Relaxed surfaces of YNb2O5N (Pnma)

Miller indices refer to the conventional cell with roughly a = 11.1 Å, b = 7.5 Å, c = 5.3 Å. A slab's termination, or an adsorbate's site, needn't be the most stable one. Unless it was free, the lattice is the bulk crystal's, which may come from another functional.

A (201) slab (12 N, 24 Nb, 60 O and 12 Y atoms), relaxed in r2SCAN:
108
Lattice="7.4707 0 0 0 15.3679 0 0 0 26.6155" pbc="T T F"
O 5.603 3.348 7.625
O 4.085 0.814 7.731
O 7.121 0.814 7.731
O 1.868 14.419 7.69
N 1.868 2.482 8.229
Nb 3.792 2.547 8.301
Nb 7.414 2.547 8.301
Y 5.603 5.624 8.361
N 5.603 13.977 8.506
Nb 0.076 14.335 8.523
Nb 3.66 14.335 8.523
O 4.256 7.445 8.699
O 6.95 7.445 8.699
O 0.162 4.655 8.818
O 3.573 4.655 8.818
O 0.282 12.434 8.795
O 3.453 12.434 8.795
Y 1.868 10.961 9.54
Y 5.603 11.903 9.684
N 1.868 8.618 9.9
O 4.023 2.379 10.162
O 7.183 2.379 10.162
O 0.472 15.033 10.23
O 3.264 15.033 10.23
Nb 3.745 8.192 10.25
Nb 7.461 8.192 10.25
O 4.071 10.184 10.262
O 7.135 10.184 10.262
N 5.603 4.921 10.523
Nb 0.06 4.699 10.729
Nb 3.675 4.699 10.729
Y 1.868 1.55 10.899
O 1.868 3.796 11.025
O 0.523 6.442 11.248
O 3.213 6.442 11.248
O 5.603 7.947 11.17
O 4.271 12.576 11.517
O 6.935 12.576 11.517
O 1.868 11.162 11.653
O 5.603 15.112 11.718
Y 5.603 1.998 11.918
Nb 3.764 14.293 12.092
Nb 7.442 14.293 12.092
Nb 3.741 10.731 12.394
Nb 7.465 10.731 12.394
N 1.868 14.013 12.398
O 4.195 3.844 12.54
O 7.011 3.844 12.54
O 0.339 1.085 12.584
O 3.397 1.085 12.584
O 0.351 8.862 12.562
O 3.384 8.862 12.562
N 5.603 10.457 12.786
Y 1.868 7.219 13.226
Y 5.603 8.149 13.39
N 1.868 4.911 13.83
O 4.074 14.283 14.031
O 7.132 14.283 14.031
O 4.086 6.506 14.053
O 7.12 6.506 14.053
O 0.459 11.524 14.075
O 3.276 11.524 14.075
N 5.603 1.355 14.217
Nb 0.006 4.636 14.221
Nb 3.729 4.636 14.221
Nb 0.029 1.075 14.523
Nb 3.706 1.075 14.523
Y 1.868 13.37 14.697
O 1.868 0.256 14.897
O 5.603 4.206 14.962
O 0.535 2.791 15.099
O 3.2 2.791 15.099
O 1.868 7.42 15.445
O 4.258 8.925 15.367
O 6.948 8.925 15.367
O 5.603 11.572 15.591
Y 5.603 13.818 15.716
Nb 3.796 10.669 15.887
Nb 7.411 10.669 15.887
N 1.868 10.447 16.093
O 4.207 0.335 16.385
O 6.999 0.335 16.385
O 0.336 5.184 16.354
O 3.4 5.184 16.354
Nb 0.01 7.176 16.365
Nb 3.725 7.176 16.365
O 0.288 12.989 16.453
O 3.448 12.989 16.453
N 5.603 6.75 16.715
Y 1.868 3.465 16.932
Y 5.603 4.407 17.075
O 4.018 2.934 17.82
O 7.188 2.934 17.82
O 3.898 10.713 17.798
O 7.308 10.713 17.798
O 0.52 7.923 17.917
O 3.215 7.923 17.917
Nb 3.811 1.033 18.092
Nb 7.395 1.033 18.092
N 1.868 1.391 18.11
Y 1.868 9.744 18.254
Nb 0.057 12.821 18.314
Nb 3.679 12.821 18.314
N 5.603 12.886 18.386
O 5.603 0.948 18.926
O 0.35 14.554 18.884
O 3.386 14.554 18.884
O 1.868 12.02 18.99

A (010) slab (8 N, 16 Nb, 40 O and 8 Y atoms), relaxed in r2SCAN:
72
Lattice="5.2334 0 0 0 11.2524 0 0 0 30.2415" pbc="T T F"
O 4.191 1.292 7.579
N 4.813 9.557 7.564
Y 2.978 10.754 7.782
O 0.911 3.127 8.739
O 2.066 8.835 8.819
O 1.255 0.25 9.07
O 1.525 5.828 9.074
Nb 5.067 1.657 9.159
Nb 0.189 9.559 9.223
Nb 2.322 4.121 9.743
Nb 2.785 7.212 9.653
O 3.973 10.948 9.754
O 3.342 2.485 9.879
O 3.842 5.32 9.877
O 4.657 7.85 9.908
Y 2.411 0.529 11.272
N 0.325 1.67 11.283
O 1.559 4.34 11.37
Y 0.139 6.154 11.38
N 2.243 7.28 11.367
O 1.035 9.984 11.376
O 3.208 2.347 12.725
O 4.597 7.994 12.697
O 3.984 10.985 12.849
O 3.845 5.36 12.934
Nb 5.102 1.657 13.045
Nb 0.193 9.679 13.022
Nb 2.467 3.99 13.42
Nb 2.798 7.238 13.426
O 1.26 0.312 13.521
O 1.349 5.944 13.606
O 0.592 3.335 13.733
O 2.002 8.918 13.745
O 4.257 1.3 15.14
O 3.593 6.926 15.101
N 4.916 9.631 15.061
Y 2.831 10.783 15.063
N 2.934 4.005 15.181
Y 5.019 5.156 15.178
O 0.615 3.292 16.496
O 2.025 8.961 16.508
O 1.268 0.318 16.636
O 1.357 5.938 16.721
Nb 5.052 1.612 16.815
Nb 0.15 9.617 16.821
Nb 2.424 4.053 17.219
Nb 2.748 7.283 17.196
O 4.005 10.986 17.307
O 3.866 5.359 17.392
O 3.253 2.368 17.545
O 4.642 7.974 17.516
Y 2.478 0.528 18.861
N 0.373 1.654 18.875
O 1.582 4.357 18.865
O 1.058 9.966 18.872
Y 0.206 6.155 18.969
N 2.292 7.296 18.959
O 3.193 2.223 20.333
O 4.508 8.111 20.363
O 4.008 10.946 20.365
O 3.877 5.322 20.488
Nb 0.294 9.747 20.498
Nb 5.065 1.585 20.589
Nb 2.428 3.933 21.018
Nb 2.783 7.284 21.083
O 1.092 0.202 21.168
O 1.362 5.876 21.172
O 0.551 3.209 21.423
O 1.706 8.753 21.503
Y 4.872 5.127 22.459
N 3.037 3.931 22.678
O 3.659 6.918 22.662

A (301) slab (16 N, 32 Nb, 80 O and 16 Y atoms), relaxed in r2SCAN:
144
Lattice="7.4707 0 0 0 19.3162 0 0 0 27.5474" pbc="T T F"
O 6.861 8.55 7.61
O 0.805 0.49 7.706
O 1.992 15.151 8.03
O 7.288 16.903 8.279
O 3.836 3.112 8.392
O 7.149 3.225 8.363
N 5.463 5.466 8.518
O 4.254 16.814 8.453
Y 1.693 2.281 8.659
O 1.786 4.674 8.657
O 0.37 13.048 8.771
O 3.56 13 8.784
N 5.681 14.585 8.815
O 5.57 0.048 8.895
Nb 3.62 14.922 8.881
Nb 0.037 14.984 8.854
N 1.964 9.085 9.003
Nb 0.229 18.6 8.962
Nb 3.746 4.898 9.12
Nb 7.216 5.012 9.08
Nb 7.401 8.607 9.24
Y 1.919 11.466 9.192
Nb 3.947 18.341 9.409
Y 5.703 12.343 9.534
N 2.028 18.163 9.511
Y 5.544 2.137 9.624
Nb 3.613 8.62 9.791
O 4.096 10.576 9.847
O 7.209 10.555 9.804
O 0.393 6.724 9.869
O 3.232 6.689 10.004
O 5.59 8.239 10.14
O 3.415 1.155 10.215
O 0.367 1.334 10.207
O 0.458 15.321 10.684
O 3.248 15.318 10.685
O 4.233 4.066 10.788
O 6.881 4.155 10.788
O 7.225 18.183 11.124
O 4.144 17.999 11.24
O 1.88 11.213 11.331
O 6.956 12.635 11.502
O 4.309 12.691 11.508
Y 1.823 17.105 11.636
O 3.321 8.817 11.694
N 5.603 1.159 11.809
O 0.335 8.78 11.806
Y 1.728 6.985 11.9
Nb 7.403 0.729 11.985
Nb 0.073 10.649 11.974
Nb 3.838 10.863 12.019
Nb 3.625 0.834 12.124
N 1.82 4.68 12.238
O 5.637 15.118 12.152
N 5.616 10.314 12.297
Nb 7.382 14.252 12.338
O 1.943 19.237 12.3
Y 5.62 7.987 12.43
Nb 3.678 14.306 12.422
Nb 3.607 4.381 12.615
N 1.873 13.88 12.623
Nb 7.331 4.166 12.653
O 7.097 6.22 12.835
O 4.031 6.3 12.803
Y 5.66 17.291 12.771
O 0.487 2.369 13.046
O 3.209 2.415 13.039
O 5.576 3.856 13.347
O 3.402 16.241 13.277
O 0.341 16.261 13.255
O 7.022 18.972 13.744
O 0.524 11.067 13.785
O 3.287 11.153 13.803
O 4.26 19.058 13.762
O 1.841 6.953 14.2
O 4.076 13.864 14.293
O 7.137 13.884 14.27
O 4.223 8.44 14.502
O 6.944 8.394 14.508
O 0.295 4.509 14.744
O 3.362 4.589 14.713
Y 1.925 12.834 14.776
Nb 7.342 6.427 14.932
Nb 3.596 6.642 14.894
N 5.609 16.245 14.924
Y 1.885 2.822 15.118
Nb 7.413 15.819 15.125
N 1.881 0.495 15.25
O 5.678 10.888 15.247
Nb 3.646 15.873 15.209
N 5.555 6.129 15.309
Nb 7.36 9.975 15.423
O 1.902 15.007 15.395
Nb 0.102 19.262 15.528
Nb 3.809 0.16 15.573
Y 5.463 3.823 15.648
Nb 3.668 10.08 15.563
O 4.07 2.028 15.741
N 1.868 9.649 15.739
O 7.056 1.992 15.853
Y 5.559 13.02 15.912
O 0.573 17.434 16.04
O 3.221 17.49 16.046
O 5.616 18.912 16.216
O 0.409 12.126 16.307
O 3.489 11.942 16.424
O 0.497 6.743 16.759
O 3.145 6.654 16.759
O 4.193 14.804 16.863
O 6.983 14.807 16.863
O 4.102 9.474 17.34
O 7.15 9.654 17.333
O 1.855 2.569 17.407
O 6.968 4.12 17.543
O 0.361 0.233 17.701
O 3.473 0.254 17.743
O 4.128 4.085 17.679
Nb 7.348 2.189 17.756
Y 1.809 8.671 17.924
N 5.763 11.962 18.036
Y 1.968 17.782 18.013
Nb 0.212 11.784 18.139
Nb 3.666 2.202 18.308
Nb 0.011 5.911 18.427
Y 5.655 18.659 18.355
N 5.699 1.724 18.544
Nb 3.481 5.797 18.468
Nb 3.965 11.524 18.586
O 1.835 10.76 18.652
Nb 3.772 15.141 18.693
Nb 7.355 15.203 18.666
N 1.945 15.54 18.732
O 4.106 17.076 18.777
O 7.296 17.125 18.763
O 5.521 6.135 18.891
Y 5.428 8.528 18.889
N 1.727 5.343 19.029
O 0.519 13.311 19.094
O 3.414 7.583 19.185
O 0.101 7.697 19.156
O 3.553 13.222 19.269
O 5.727 14.974 19.518
O 4.541 10.319 19.841
O 3.125 2.259 19.937

A (101) slab (12 N, 24 Nb, 60 O and 12 Y atoms), relaxed in r2SCAN:
108
Lattice="7.4707 0 0 0 12.4099 0 0 0 29.5012" pbc="T T F"
Y 1.868 8.989 8.029
O 4.263 5.672 8.106
O 6.943 5.672 8.106
O 5.603 1.471 8.281
Y 5.603 3.852 8.338
O 3.942 8.71 8.709
O 7.264 8.71 8.709
N 1.868 0.801 8.976
N 1.868 7.04 8.977
O 0.167 3.068 9.05
O 3.568 3.068 9.05
Nb 3.782 0.944 9.181
Nb 7.424 0.944 9.181
O 4.154 11.528 9.199
O 7.053 11.528 9.199
Nb 3.789 6.857 9.379
Nb 7.417 6.857 9.379
O 1.868 10.137 9.731
O 5.603 6.89 10.317
Nb 3.798 9.994 10.48
Nb 7.408 9.994 10.48
N 5.603 3.806 10.601
Nb 0.061 3.668 10.881
Nb 3.674 3.668 10.881
O 0.506 5.487 10.87
O 3.229 5.487 10.87
O 3.994 1.319 11.011
O 7.212 1.319 11.011
N 5.603 9.844 11.051
O 0.316 8.232 11.277
O 3.419 8.232 11.277
O 1.868 2.899 11.417
O 0.488 11.172 11.929
O 3.247 11.172 11.929
Y 1.868 0.698 12.053
Y 5.603 7.861 12.335
Y 1.868 6.871 12.369
Y 5.603 1.448 12.84
O 4.205 3.426 12.855
O 7.001 3.426 12.855
O 5.603 11.676 13.346
O 4.076 6.479 13.488
O 7.13 6.479 13.488
O 0.327 0.82 13.743
O 3.408 0.82 13.743
N 1.868 4.871 13.759
O 4.242 9.164 13.902
O 6.964 9.164 13.902
Nb 3.758 10.991 13.889
Nb 7.448 10.991 13.889
Nb 3.737 4.682 14.215
Nb 7.469 4.682 14.215
N 1.868 10.831 14.301
O 1.868 7.778 14.426
O 5.603 4.632 15.075
N 5.603 1.579 15.2
Nb 0.002 7.728 15.286
Nb 3.733 7.728 15.286
Nb 0.023 1.418 15.612
Nb 3.713 1.418 15.612
O 0.506 3.246 15.599
O 3.229 3.246 15.599
N 5.603 7.539 15.743
O 4.063 11.59 15.758
O 7.143 11.59 15.758
O 0.34 5.931 16.013
O 3.395 5.931 16.013
O 1.868 0.734 16.155
O 0.469 8.983 16.646
O 3.266 8.983 16.646
Y 1.868 10.962 16.662
Y 5.603 5.539 17.132
Y 1.868 4.549 17.166
Y 5.603 11.712 17.448
O 4.224 1.238 17.572
O 6.983 1.238 17.572
O 5.603 9.511 18.084
O 4.052 4.178 18.224
O 7.154 4.178 18.224
N 1.868 2.566 18.45
O 0.259 11.091 18.49
O 3.477 11.091 18.49
O 4.241 6.923 18.631
O 6.965 6.923 18.631
Nb 3.797 8.742 18.62
Nb 7.409 8.742 18.62
N 1.868 8.604 18.9
Nb 0.063 2.416 19.021
Nb 3.673 2.416 19.021
O 1.868 5.52 19.184
O 5.603 2.273 19.77
Nb 0.054 5.553 20.122
Nb 3.682 5.553 20.122
O 0.418 0.882 20.302
O 3.317 0.882 20.302
Nb 0.047 11.466 20.321
Nb 3.689 11.466 20.321
N 5.603 5.369 20.524
O 3.902 9.342 20.451
O 7.304 9.342 20.451
N 5.603 11.609 20.525
O 0.207 3.7 20.792
O 3.529 3.7 20.792
Y 1.868 8.558 21.163
O 1.868 10.939 21.22
O 0.528 6.738 21.395
O 3.207 6.738 21.395
Y 5.603 3.421 21.472
